Relaxed crystal structures

In3Te4 (R-3m), relaxed in optB86b-vdW:
{"group": "R-3m", "cell": {"a": 4.313, "c": 40.305}, "sites": [["In", "3a", 0, 0, 0], ["In", "6c", 0, 0, 0.4274], ["Te", "6c", 0, 0, 0.1309], ["Te", "6c", 0, 0, 0.2896]]}
